Relaxed structures from a DFT study of the intrinsic stacking fault on (111) in a random zinc-blende In0.25Ga0.75P alloy

They can include metastable forms and reference structures, such as a clean host or a free molecule. Learned potentials proposed many of the starting structures, and made any amorphous part.

The alloy (54 Ga, 18 In and 72 P atoms), relaxed in r2SCAN:
144
Lattice="11.8057 -6.816 0 0 13.6321 0 -1.9676 1.136 19.3066" pbc="T T T"
Ga 7.852 -4.504 0.398
In 5.888 -1.172 0.416
Ga 9.889 -1.176 0.426
Ga 1.977 -1.119 0.411
In 7.861 2.238 0.407
Ga 0.02 2.293 0.412
Ga 3.823 2.28 0.407
Ga 1.969 5.679 0.417
Ga 5.79 5.739 0.419
In 9.885 5.734 0.411
Ga 0.117 9.039 0.409
Ga 3.926 9.065 0.41
P 7.872 -4.334 2.771
P 9.864 -1.123 2.838
P 3.75 2.162 2.783
P -0.002 2.276 2.812
P 1.969 5.669 2.815
P 5.763 5.761 2.776
P 0.177 8.99 2.777
P 3.946 9.096 2.811
P 1.968 12.471 2.827
P 7.856 2.14 2.909
P 9.941 5.748 2.916
P 5.897 -1.14 2.956
Ga 9.885 -3.378 3.596
Ga 3.912 -0.049 3.637
Ga 1.925 3.429 3.604
In 5.787 3.382 3.623
Ga 0.03 6.788 3.624
Ga 3.872 6.855 3.646
In 7.834 6.929 3.625
Ga 2.007 10.216 3.62
Ga 5.87 10.225 3.631
Ga 7.889 -0.059 3.694
Ga 0.057 0.031 3.657
In 9.93 3.343 3.659
P 9.974 -3.455 5.969
P 4.029 -0.089 6.005
P 1.971 3.542 5.977
P 0.006 6.837 6.017
P 3.921 6.826 6.044
P 5.803 10.137 5.995
P 1.949 10.208 6.009
P -0.084 13.567 6.028
P 7.898 0.11 6.058
P 5.764 3.381 6.133
P 7.819 6.956 6.137
P 9.932 3.333 6.167
Ga 9.833 -5.669 6.83
In 7.883 -2.306 6.819
Ga 5.893 1.137 6.84
In 1.988 1.158 6.822
Ga 0.028 4.598 6.788
Ga 1.969 7.952 6.825
Ga 0.019 11.338 6.848
Ga 3.908 11.294 6.771
Ga 9.88 1.109 6.902
Ga 3.894 4.593 6.875
In 7.858 4.558 6.924
Ga 5.834 7.959 6.902
P 3.937 11.208 9.129
P 5.914 1.252 9.21
P 0.036 4.676 9.165
P 9.752 7.896 9.202
P 1.976 7.95 9.215
P -0.105 11.316 9.214
P 7.997 -2.359 9.332
P 9.831 1.12 9.29
P 2.096 1.209 9.325
P 3.945 4.59 9.264
P 5.884 7.939 9.293
P 7.844 4.566 9.44
In 5.903 -1.137 10.042
Ga 9.888 -1.142 10.033
Ga 7.875 2.287 10.043
Ga 1.995 5.705 10.015
Ga 3.925 9.042 10.049
Ga 0.016 9.069 9.985
In -0.031 2.317 10.083
Ga 3.99 2.35 10.088
Ga 5.88 5.702 10.125
Ga 9.818 5.69 10.059
Ga 7.857 9.039 10.082
In 1.971 12.451 10.105
P 0.142 9.142 12.34
P 9.86 -1.271 12.385
P 7.766 2.312 12.393
P 2.092 5.592 12.388
P 9.857 5.851 12.427
P 3.932 9.086 12.446
P 7.844 -4.529 12.47
P 3.923 2.258 12.479
P 5.904 5.705 12.515
P 5.73 -1.193 12.55
P -0.011 2.273 12.606
P 1.949 12.505 12.632
Ga 5.853 3.418 13.241
In 9.872 3.449 13.219
Ga 3.933 6.831 13.217
Ga 7.874 6.867 13.242
Ga 9.813 -3.447 13.302
Ga 0 0.022 13.337
In 7.846 -0.045 13.285
Ga 1.971 3.383 13.261
In 0.058 6.793 13.271
Ga 2.014 10.23 13.294
Ga 5.873 10.208 13.262
Ga 3.881 0.024 13.35
P 5.913 -3.242 15.631
P 1.818 3.331 15.632
P 5.908 3.277 15.603
P 3.805 6.883 15.576
P 7.988 6.887 15.607
P 9.807 -3.379 15.686
P 3.905 0.016 15.725
P 10.035 3.29 15.739
P 1.985 10.215 15.678
P -0.004 13.595 15.704
P 7.929 -0.005 15.805
P 0.003 6.785 15.801
Ga 9.905 -5.632 16.461
Ga 3.918 -2.261 16.451
Ga 7.884 -2.253 16.529
Ga 1.92 1.119 16.475
Ga 5.922 1.063 16.462
Ga -0.045 4.524 16.506
In 3.868 4.521 16.474
In 7.957 4.5 16.452
Ga 1.924 7.98 16.509
In 5.881 8.016 16.468
Ga 0.072 11.353 16.521
Ga 9.884 1.089 16.582
P 6.016 1.028 18.821
P -1.843 1.23 18.844
P 3.906 11.231 18.837
P 7.88 -2.303 18.925
P 1.88 1.203 18.861
P -0.04 4.579 18.904
P 1.905 7.972 18.898
P 0.051 11.381 18.915
P 9.867 1.107 18.955
P 8.023 4.481 18.967
P 3.792 4.613 19.007
P 5.777 8.001 19

The alloy (54 Ga, 18 In and 72 P atoms), relaxed in r2SCAN:
144
Lattice="11.8057 -6.816 0 0 13.6321 0 0 -2.272 19.3086" pbc="T T T"
In 9.822 -1.168 0.342
In 7.852 -4.568 0.444
Ga 1.99 -1.105 0.402
Ga 5.8 -1.118 0.368
Ga 0.057 2.227 0.421
Ga 3.909 2.268 0.438
Ga 7.762 2.312 0.425
Ga 2.073 5.62 0.376
Ga 9.839 5.718 0.437
In 0.049 9.126 0.388
Ga 3.955 9.102 0.421
Ga 5.867 5.656 0.475
P 5.723 -1.241 2.754
P 1.966 -1.133 2.806
P 0.028 2.282 2.834
P 3.92 2.257 2.83
P 7.735 2.336 2.781
P 2.139 5.577 2.753
P 9.854 5.883 2.801
P 3.944 9.061 2.834
P 9.823 -1.265 2.857
P 5.904 5.688 2.858
P 0.108 9.143 2.897
P 7.868 -4.541 2.976
Ga 5.882 -3.447 3.638
Ga 0.057 0.031 3.608
Ga 3.895 0.014 3.599
In 7.762 -0.04 3.621
Ga 1.989 3.383 3.628
In 9.81 3.504 3.626
In 0.087 6.741 3.645
Ga 3.96 6.807 3.63
Ga 7.843 6.82 3.643
Ga 2.024 10.25 3.646
Ga 9.863 -3.454 3.682
Ga 5.837 3.434 3.65
P 5.997 -3.493 6.005
P 9.87 -3.291 6.05
P 0.141 -0.045 5.977
P 3.94 0.131 5.975
P 1.972 3.432 6.02
P 5.887 3.414 6.047
P 7.774 6.732 6.005
P 3.91 6.801 6.015
P 1.881 10.158 6.02
P 7.734 -0.034 6.13
P 9.789 3.542 6.137
P 0.093 6.737 6.156
In 9.855 -5.705 6.819
In 3.952 -2.253 6.819
Ga 7.864 -2.274 6.843
Ga 1.998 1.193 6.791
Ga 3.934 4.544 6.828
Ga 11.8 4.554 6.83
Ga 1.981 7.93 6.847
Ga 5.873 7.89 6.77
In 9.827 1.145 6.923
Ga 5.864 1.18 6.87
Ga 0.043 4.518 6.907
Ga 7.803 4.549 6.899
P 5.902 7.806 9.13
P 7.885 -2.156 9.212
P 2 1.276 9.17
P 3.939 4.546 9.219
P 11.718 4.491 9.201
P 1.86 7.91 9.213
P 9.965 -5.761 9.334
P 11.799 -2.286 9.295
P 4.063 -2.198 9.32
P 5.913 1.183 9.256
P 7.85 4.533 9.288
P 9.813 1.158 9.439
In 7.871 -4.545 10.049
Ga 9.845 -1.12 10.047
Ga 3.964 2.297 10.009
Ga 5.892 5.636 10.042
Ga 1.979 5.666 9.997
In 1.938 -1.088 10.073
Ga 5.959 -1.057 10.079
Ga 0.045 2.271 10.051
Ga 7.848 2.294 10.115
Ga 11.787 2.283 10.057
Ga 9.823 5.635 10.08
In 3.933 9.046 10.107
P 9.741 -1.097 12.397
P 0.013 2.141 12.409
P 4.067 2.177 12.379
P 2.101 5.737 12.356
P 5.9 5.673 12.436
P 0.029 9.259 12.423
P 5.897 -1.151 12.467
P 7.875 2.297 12.503
P 9.811 5.697 12.467
P 7.7 -4.607 12.559
P 1.968 -1.134 12.593
P 3.915 9.096 12.637
Ga 7.826 0.01 13.224
Ga 5.903 3.419 13.205
Ga 9.849 3.456 13.22
In 0.026 6.869 13.249
Ga 11.793 -6.867 13.294
Ga 5.849 -3.381 13.339
In 9.799 -3.443 13.322
Ga 3.948 -0.029 13.257
In 2.039 3.377 13.268
Ga 3.986 6.818 13.292
Ga 7.832 6.791 13.27
Ga 1.969 10.257 13.342
P 3.801 -0.079 15.629
P 7.872 -0.12 15.582
P 5.779 3.471 15.562
P 9.963 3.477 15.578
P 7.863 6.97 15.642
P 11.795 -6.808 15.673
P 5.864 -3.378 15.711
P 3.963 6.803 15.674
P 1.961 10.209 15.713
P 1.999 3.368 15.798
P 0.17 6.73 15.778
P 9.862 -3.392 15.853
Ga 9.866 -5.684 16.466
Ga 3.894 -2.282 16.493
Ga 7.832 -2.297 16.508
Ga 1.939 1.099 16.503
In 5.848 1.116 16.475
In 9.875 1.124 16.493
Ga 0.07 4.495 16.542
Ga 3.922 4.572 16.522
In 7.862 4.578 16.455
Ga 2.059 7.962 16.494
Ga 5.875 7.994 16.455
Ga 0.043 11.391 16.495
P 9.951 -5.816 18.82
P 5.822 8.017 18.847
P 3.893 -2.219 18.893
P 7.724 -2.195 18.891
P 1.988 1.093 18.902
P 0.156 4.474 18.889
P 3.983 4.565 18.918
P 2.11 8.044 18.867
P 0.009 11.336 18.904
P 5.823 1.155 19.009
P 9.708 1.192 19.018
P 7.831 4.4 18.978

The alloy (54 Ga, 18 In and 72 P atoms), relaxed in r2SCAN:
144
Lattice="11.8057 -6.816 0 0 13.6321 0 1.9676 1.136 19.309" pbc="T T T"
In 1.995 -1.091 0.345
Ga 11.792 -4.524 0.374
In 9.817 -1.176 0.427
Ga 5.904 -1.123 0.407
Ga 3.942 2.289 0.435
In 11.825 2.259 0.372
Ga 2.039 5.635 0.426
Ga 9.747 5.745 0.412
Ga 4.04 9.043 0.37
Ga 7.84 9.073 0.432
Ga 7.766 2.282 0.454
Ga 5.881 5.697 0.479
P 4.103 8.992 2.748
P 11.809 -4.347 2.753
P 5.902 -1.162 2.825
P 7.695 2.162 2.819
P 3.927 2.268 2.829
P 2.004 5.686 2.837
P 9.715 5.767 2.771
P 7.872 9.108 2.826
P 11.806 2.147 2.881
P 5.893 5.678 2.86
P 2.063 12.555 2.862
P 9.835 -1.14 2.964
Ga 9.811 -3.409 3.628
Ga 7.848 -0.055 3.649
Ga 3.98 0.017 3.642
Ga 2.009 3.431 3.598
Ga 5.855 3.426 3.619
In 9.744 3.388 3.62
Ga 3.956 6.8 3.638
Ga 7.816 6.861 3.647
In 11.784 6.924 3.628
Ga 5.928 10.218 3.618
Ga 11.834 -0.052 3.679
In 2.063 10.165 3.652
P 9.743 -3.496 5.993
P 3.843 -0.073 6.017
P 7.962 -0.094 6.012
P 11.837 0.115 6.047
P 2.101 3.361 5.971
P 5.902 3.54 5.989
P 3.937 6.843 6.026
P 7.859 6.827 6.045
P 5.879 10.207 6.007
P 9.707 3.383 6.13
P 11.761 6.955 6.137
P 2.063 10.151 6.162
Ga 7.841 -2.343 6.77
In 11.819 -2.299 6.816
Ga 1.965 1.147 6.833
In 5.915 1.15 6.819
Ga 9.83 1.138 6.835
Ga 3.957 4.6 6.793
Ga 5.902 7.953 6.826
Ga 7.832 4.591 6.868
In 11.797 4.558 6.928
Ga 2.007 7.929 6.907
Ga 9.774 7.959 6.899
Ga 3.953 11.337 6.852
P 7.865 -2.426 9.129
P 1.882 1.08 9.205
P 9.85 1.251 9.205
P 3.963 4.678 9.172
P 5.906 7.951 9.217
P 3.828 11.315 9.218
P 11.931 -2.357 9.329
P 6.025 1.204 9.323
P 7.879 4.588 9.253
P 1.958 7.938 9.295
P 9.82 7.938 9.287
P 11.782 4.565 9.443
In 9.837 -1.139 10.034
Ga 11.809 2.285 10.045
Ga 2.01 5.678 10.046
Ga 5.93 5.703 10.005
Ga 7.86 9.038 10.04
Ga 3.948 9.072 10
Ga 11.793 -4.591 10.08
In 5.901 -1.182 10.116
In 3.904 2.318 10.087
Ga 7.922 2.347 10.076
Ga 9.814 5.7 10.113
Ga 1.951 12.507 10.066
P 11.706 2.308 12.394
P 1.981 5.553 12.403
P 6.038 5.589 12.375
P 4.073 9.15 12.36
P 7.871 9.077 12.432
P 1.997 12.67 12.434
P 11.783 -4.528 12.467
P 9.671 -1.2 12.541
P 7.862 2.255 12.465
P 9.842 5.701 12.499
P 5.882 -1.127 12.647
P 3.932 2.277 12.611
Ga 9.79 3.415 13.221
Ga 7.875 6.825 13.209
Ga 11.809 6.862 13.22
In 1.989 10.273 13.243
Ga 9.803 -3.432 13.252
Ga 7.825 0.02 13.333
In 11.765 -0.041 13.315
Ga 1.949 3.369 13.306
Ga 5.917 3.386 13.257
In 4.008 6.786 13.259
Ga 5.966 10.224 13.298
Ga 3.936 0.034 13.366
P 9.832 -3.255 15.619
P 5.773 3.34 15.628
P 9.837 3.28 15.578
P 7.753 6.872 15.568
P 11.908 6.879 15.578
P 3.931 -0.016 15.744
P 7.852 0.016 15.702
P 1.942 3.435 15.69
P 5.953 10.202 15.681
P 11.828 0.003 15.844
P 3.964 6.773 15.786
P 2.126 10.125 15.77
Ga 11.8 -2.274 16.498
Ga 7.871 -2.236 16.477
Ga 5.9 1.133 16.469
Ga 9.814 1.104 16.504
Ga 1.98 1.179 16.474
Ga 3.909 4.514 16.511
In 7.825 4.521 16.492
In 11.834 4.524 16.494
Ga 2.031 7.885 16.53
Ga 5.887 7.961 16.518
In 9.82 8.007 16.469
Ga 4.029 11.336 16.473
P 6.028 1.237 18.848
P 4.104 11.298 18.834
P 13.644 -5.63 18.864
P 11.764 -2.415 18.87
P 7.91 -2.248 18.886
P 9.747 1.213 18.884
P 3.949 4.51 18.914
P 2.093 7.834 18.873
P 5.939 7.925 18.913
P 7.831 4.599 19.029
P 11.657 4.614 19.021
P 9.758 7.967 19.004

The alloy (54 Ga, 18 In and 72 P atoms), relaxed in r2SCAN:
144
Lattice="11.8057 -6.816 0 0 13.6321 0 0 -2.272 19.3055" pbc="T T T"
In 7.85 -2.313 0.344
Ga 3.947 -2.28 0.414
In 9.83 1.129 0.362
Ga 1.977 1.162 0.388
Ga 5.798 1.181 0.387
Ga 0.07 4.465 0.367
Ga 3.913 4.552 0.424
Ga 2.074 7.925 0.379
Ga 5.877 7.94 0.42
In 0.056 11.411 0.367
Ga 9.862 -5.673 0.455
Ga 7.769 4.606 0.459
P 0.006 4.368 2.747
P 3.995 -2.245 2.836
P 1.972 1.15 2.787
P 5.761 1.228 2.761
P 3.873 4.576 2.826
P 7.709 4.614 2.811
P 5.885 7.946 2.811
P 2.113 8.03 2.758
P 9.856 -5.739 2.863
P 7.88 -2.438 2.866
P 9.836 1.126 2.866
P 0.155 11.438 2.885
Ga 5.909 -3.466 3.627
Ga 9.861 -3.476 3.635
Ga 0.068 0.028 3.637
Ga 3.904 0.038 3.591
In 7.764 -0.039 3.646
Ga 1.97 3.38 3.619
Ga 5.811 3.448 3.637
In 9.824 3.507 3.645
In 0.099 6.746 3.614
Ga 3.953 6.822 3.625
Ga 7.828 6.829 3.604
Ga 2.047 10.243 3.632
P 6.007 -3.513 6.004
P 9.866 -3.278 6.018
P 0.148 -0.035 6.01
P 3.937 0.138 5.979
P 1.971 3.426 6.022
P 5.886 3.414 6.045
P 7.77 6.749 5.984
P 3.915 6.797 6.022
P 1.872 10.135 6.014
P 0.097 6.737 6.137
P 7.728 -0.032 6.156
P 9.796 3.552 6.157
In 9.849 -5.689 6.813
In 3.951 -2.262 6.794
Ga 7.862 -2.278 6.845
Ga 2.003 1.196 6.817
Ga 3.933 4.539 6.832
Ga 5.874 7.884 6.788
Ga 0.004 11.372 6.844
In 9.833 1.145 6.92
Ga 5.857 1.183 6.883
Ga 0.04 4.518 6.892
Ga 7.802 4.562 6.887
Ga 1.982 7.918 6.854
P 5.903 7.801 9.144
P 7.885 -2.163 9.214
P 2.004 1.274 9.191
P 3.939 4.541 9.224
P 11.724 4.487 9.213
P 1.854 7.902 9.217
P 9.961 -5.756 9.328
P 11.794 -2.287 9.28
P 4.06 -2.205 9.301
P 5.909 1.182 9.265
P 7.85 4.536 9.278
P 9.815 1.154 9.439
Ga 9.845 -1.124 10.045
Ga 0.042 2.276 10.044
Ga 3.966 2.298 10.031
Ga 5.893 5.631 10.048
Ga 1.974 5.659 9.993
In 7.871 -4.546 10.061
In 1.945 -1.094 10.085
Ga 5.953 -1.065 10.073
Ga 7.849 2.297 10.107
Ga 11.786 2.279 10.068
Ga 9.823 5.639 10.071
In 3.928 9.044 10.105
P 9.74 -1.1 12.395
P 0.01 2.155 12.4
P 4.071 2.18 12.402
P 2.094 5.734 12.351
P 5.904 5.674 12.441
P 0.024 9.256 12.435
P 5.889 -1.158 12.462
P 7.877 2.302 12.494
P 9.811 5.707 12.459
P 7.703 -4.601 12.57
P 1.966 -1.137 12.606
P 3.906 9.093 12.634
Ga 7.819 0.01 13.204
Ga 5.914 3.422 13.219
Ga 9.844 3.469 13.215
Ga 11.79 -6.85 13.283
Ga 5.84 -3.391 13.342
In 9.803 -3.441 13.34
Ga 3.949 -0.034 13.268
In 2.034 3.38 13.273
Ga 3.982 6.811 13.28
Ga 7.837 6.796 13.274
In 0.023 6.861 13.256
Ga 1.964 10.251 13.358
P 3.807 -0.096 15.643
P 7.866 -0.128 15.555
P 5.802 3.473 15.579
P 9.955 3.496 15.571
P 7.869 6.974 15.648
P 11.793 -6.78 15.658
P 5.853 -3.403 15.713
P 3.954 6.782 15.657
P 1.953 10.192 15.735
P 1.99 3.37 15.803
P 0.157 6.713 15.789
P 9.866 -3.396 15.876
In 9.863 1.133 16.447
Ga 5.861 7.961 16.449
Ga 9.864 -5.679 16.496
Ga 3.892 -2.307 16.505
Ga 7.823 -2.307 16.472
Ga 1.95 1.104 16.493
In 5.856 1.111 16.465
Ga 3.921 4.553 16.51
In 7.874 4.602 16.492
Ga 2.052 7.928 16.492
Ga 0.038 11.427 16.458
Ga 0.067 4.488 16.583
P 7.701 -2.2 18.821
P 0.01 -2.12 18.835
P 5.785 7.865 18.829
P 9.947 -5.748 18.859
P 3.893 -2.287 18.896
P 2.023 1.114 18.879
P 0.141 4.466 18.935
P 3.987 4.502 18.892
P 2.089 7.879 18.856
P 5.858 1.17 18.992
P 9.698 1.263 18.951
P 7.869 4.586 19.026

The alloy (54 Ga, 18 In and 72 P atoms), relaxed in r2SCAN:
144
Lattice="11.8057 -6.816 0 0 13.6321 0 1.9676 1.136 19.307" pbc="T T T"
In 0.037 11.4 0.341
In 7.845 -2.292 0.384
In 9.829 1.103 0.389
Ga 2.004 1.173 0.355
Ga 0.066 4.491 0.424
Ga 3.924 4.552 0.412
Ga 2.049 7.878 0.375
Ga 5.873 7.947 0.427
Ga 9.825 7.982 0.389
Ga 3.971 11.359 0.355
Ga 5.841 1.158 0.454
Ga 7.774 4.615 0.461
P 2.108 1.207 2.733
P 4.083 11.435 2.739
P 11.815 -2.34 2.841
P 11.819 4.549 2.849
P 3.928 4.566 2.803
P 7.729 4.648 2.815
P 1.977 7.787 2.753
P 5.845 7.987 2.83
P 9.694 8.024 2.76
P 7.859 -2.288 2.921
P 9.84 0.961 2.902
P 5.95 1.158 2.864
Ga 9.814 -3.415 3.621
Ga 11.833 -0.077 3.633
Ga 3.981 0.02 3.595
Ga 2.023 3.41 3.593
Ga 5.86 3.448 3.607
In 9.752 3.376 3.642
Ga 3.938 6.796 3.629
Ga 7.796 6.875 3.638
In 11.805 6.931 3.621
In 2.07 10.164 3.616
Ga 5.908 10.224 3.647
Ga 7.868 -0.055 3.672
P 9.744 -3.484 5.997
P 3.82 -0.087 5.987
P 7.969 -0.099 6.039
P 11.837 0.122 6.019
P 2.114 3.354 5.976
P 5.904 3.545 5.99
P 3.939 6.833 6.029
P 7.86 6.834 6.047
P 5.869 10.204 6.038
P 11.766 6.965 6.137
P 2.061 10.143 6.138
P 9.703 3.378 6.155
Ga 7.84 -2.346 6.79
In 11.829 -2.292 6.808
Ga 1.967 1.146 6.844
In 5.897 1.143 6.797
Ga 3.962 4.596 6.807
Ga 5.901 7.947 6.841
Ga 9.836 1.133 6.851
Ga 7.83 4.596 6.877
In 11.803 4.561 6.917
Ga 2.006 7.924 6.893
Ga 9.777 7.968 6.896
Ga 3.938 11.334 6.853
P 7.869 -2.428 9.146
P 1.886 1.079 9.213
P 9.856 1.247 9.217
P 3.966 4.678 9.184
P 5.907 7.948 9.23
P 3.82 11.316 9.216
P 11.934 -2.351 9.324
P 6.02 1.202 9.304
P 7.878 4.591 9.261
P 1.957 7.939 9.281
P 9.822 7.942 9.284
P 11.785 4.567 9.436
Ga 11.814 2.289 10.044
Ga 2.01 5.684 10.044
Ga 5.93 5.701 10.023
Ga 3.942 9.071 9.992
Ga 11.793 -4.586 10.075
In 5.896 -1.181 10.107
In 9.841 -1.141 10.05
In 3.909 2.315 10.094
Ga 7.917 2.343 10.067
Ga 9.818 5.703 10.111
Ga 7.863 9.035 10.053
Ga 1.948 12.506 10.073
P 4.061 9.144 12.35
P 11.706 2.311 12.393
P 1.977 5.559 12.399
P 6.034 5.584 12.395
P 7.872 9.076 12.447
P 1.992 12.664 12.441
P 11.781 -4.522 12.462
P 7.852 2.249 12.458
P 9.844 5.707 12.496
P 9.668 -1.198 12.558
P 5.871 -1.133 12.636
P 3.931 2.268 12.617
Ga 9.782 3.417 13.199
Ga 7.876 6.821 13.218
Ga 11.812 6.873 13.223
Ga 9.809 -3.429 13.27
Ga 7.809 0.016 13.333
In 11.766 -0.034 13.323
Ga 1.95 3.374 13.291
Ga 5.915 3.376 13.273
In 4.002 6.789 13.268
Ga 5.95 10.218 13.283
In 1.99 10.268 13.257
Ga 3.933 0.024 13.372
P 9.829 3.282 15.548
P 9.85 -3.246 15.643
P 5.772 3.326 15.649
P 7.763 6.868 15.578
P 11.926 6.901 15.581
P 7.827 0.006 15.703
P 1.953 3.45 15.668
P 5.927 10.195 15.66
P 3.929 -0.03 15.753
P 3.959 6.787 15.797
P 2.126 10.126 15.79
P 11.83 0.021 15.856
Ga 7.845 -2.263 16.439
In 11.825 4.532 16.45
Ga 11.836 -2.25 16.502
Ga 5.877 1.114 16.5
Ga 9.791 1.105 16.464
Ga 2.01 1.207 16.468
Ga 3.91 4.527 16.501
In 7.827 4.51 16.489
Ga 5.892 7.966 16.508
In 9.832 8.008 16.47
Ga 4.022 11.33 16.509
Ga 2.027 7.896 16.564
P 9.677 1.205 18.813
P 1.977 1.295 18.845
P 7.778 11.272 18.815
P 11.912 -2.304 18.869
P 5.892 1.135 18.888
P 3.979 4.543 18.889
P 2.091 7.867 18.912
P 5.956 7.911 18.89
P 4.058 11.268 18.877
P 7.835 4.556 19.022
P 11.65 4.642 18.954
P 9.815 7.99 18.999

The alloy (54 Ga, 18 In and 72 P atoms), relaxed in r2SCAN:
144
Lattice="11.8057 -6.816 0 0 13.6321 0 -1.9676 1.136 19.3069" pbc="T T T"
Ga 9.886 -5.647 0.392
In 7.848 -2.295 0.422
Ga 5.831 1.123 0.391
In 9.828 1.1 0.391
Ga 1.984 1.162 0.419
Ga 0.065 4.508 0.394
Ga 3.895 4.568 0.381
Ga 7.801 4.593 0.436
Ga 2.036 7.917 0.415
Ga 5.85 7.956 0.382
Ga 3.934 11.341 0.382
In 0.056 11.412 0.376
P 9.991 -5.608 2.765
P 5.911 0.965 2.762
P 2.02 1.165 2.838
P 7.865 4.546 2.773
P 0.008 4.55 2.792
P 3.789 4.65 2.753
P 1.924 7.979 2.82
P 5.741 8.026 2.755
P 3.932 11.344 2.785
P 9.835 0.953 2.905
P 0.151 11.442 2.896
P 7.873 -2.338 2.974
Ga 9.912 -3.407 3.625
Ga 3.951 -0.058 3.59
Ga 0.064 0.046 3.644
Ga 1.942 3.447 3.593
In 5.803 3.364 3.591
Ga 0.028 6.775 3.647
Ga 3.861 6.861 3.632
In 7.86 6.921 3.595
Ga 2.014 10.22 3.644
Ga 5.847 10.216 3.621
Ga 7.854 -0.066 3.681
In 9.902 3.362 3.652
P 9.994 -3.456 6.003
P 4.044 -0.107 5.977
P 1.977 3.546 5.978
P 0.015 6.83 6.044
P 3.928 6.821 6.04
P 5.79 10.143 5.996
P 1.954 10.198 6.037
P -0.105 13.564 6.023
P 7.874 0.131 6.052
P 5.767 3.371 6.114
P 7.833 6.964 6.119
P 9.916 3.342 6.166
In 7.88 -2.295 6.803
In 1.992 1.146 6.787
Ga 0.041 4.595 6.821
Ga 1.978 7.943 6.847
Ga 0.012 11.335 6.846
Ga 3.906 11.295 6.793
Ga 9.834 -5.667 6.854
Ga 5.878 1.138 6.853
Ga 9.873 1.112 6.891
Ga 3.903 4.588 6.867
In 7.846 4.567 6.922
Ga 5.84 7.96 6.888
P 3.937 11.213 9.148
P 5.907 1.252 9.217
P 0.04 4.676 9.193
P 1.978 7.947 9.233
P 9.749 7.895 9.219
P -0.112 11.314 9.213
P 7.995 -2.352 9.321
P 9.827 1.121 9.28
P 2.094 1.203 9.296
P 3.947 4.589 9.256
P 5.886 7.941 9.28
P 7.84 4.568 9.439
Ga 9.881 -1.135 10.038
Ga 7.874 2.287 10.037
Ga 2.004 5.701 10.029
Ga 0.01 9.069 9.989
In 5.908 -1.136 10.056
In -0.022 2.309 10.087
Ga 3.98 2.348 10.078
Ga 5.878 5.706 10.117
Ga 9.817 5.686 10.066
Ga 3.932 9.039 10.052
Ga 7.853 9.047 10.079
In 1.961 12.454 10.104
P 0.133 9.14 12.347
P 9.851 -1.259 12.393
P 7.77 2.31 12.387
P 2.108 5.584 12.402
P 9.862 5.848 12.434
P 3.942 9.078 12.447
P 7.844 -4.521 12.465
P 3.919 2.252 12.465
P 5.909 5.709 12.503
P 5.736 -1.195 12.565
P 0 2.268 12.611
P 1.941 12.501 12.63
Ga 5.85 3.419 13.208
In 9.863 3.45 13.239
Ga 3.945 6.826 13.233
Ga 7.877 6.873 13.224
Ga 9.821 -3.443 13.286
Ga 3.873 0.019 13.336
In 7.839 -0.034 13.32
Ga 1.98 3.374 13.278
In 0.068 6.784 13.265
Ga 2.019 10.221 13.279
Ga 5.872 10.205 13.278
Ga -0.001 0.022 13.358
P 5.894 3.285 15.559
P 3.827 6.877 15.596
P 7.986 6.902 15.583
P 9.816 -3.37 15.663
P 5.905 -3.244 15.652
P 3.885 0.014 15.706
P 1.833 3.32 15.654
P 1.991 10.201 15.656
P -0.011 13.597 15.734
P 9.999 3.305 15.768
P 0.017 6.775 15.795
P 7.902 0.02 15.851
Ga 3.904 -2.249 16.447
In 7.905 4.529 16.445
Ga 9.885 -5.615 16.453
Ga 7.894 -2.25 16.502
Ga 1.922 1.107 16.507
Ga 5.864 1.098 16.454
Ga -0.033 4.511 16.502
In 3.886 4.512 16.495
Ga 1.939 7.972 16.501
In 5.902 8.014 16.497
Ga 0.081 11.329 16.491
Ga 9.904 1.086 16.562
P 9.867 -5.532 18.827
P 5.754 1.189 18.798
P 3.835 11.295 18.825
P 7.974 -2.3 18.868
P 1.924 1.119 18.899
P 0.032 4.522 18.892
P 7.751 4.638 18.949
P -1.835 7.884 18.911
P 1.99 7.928 18.878
P 0.108 11.271 18.857
P 3.891 4.554 19.03
P 5.899 8 19.034
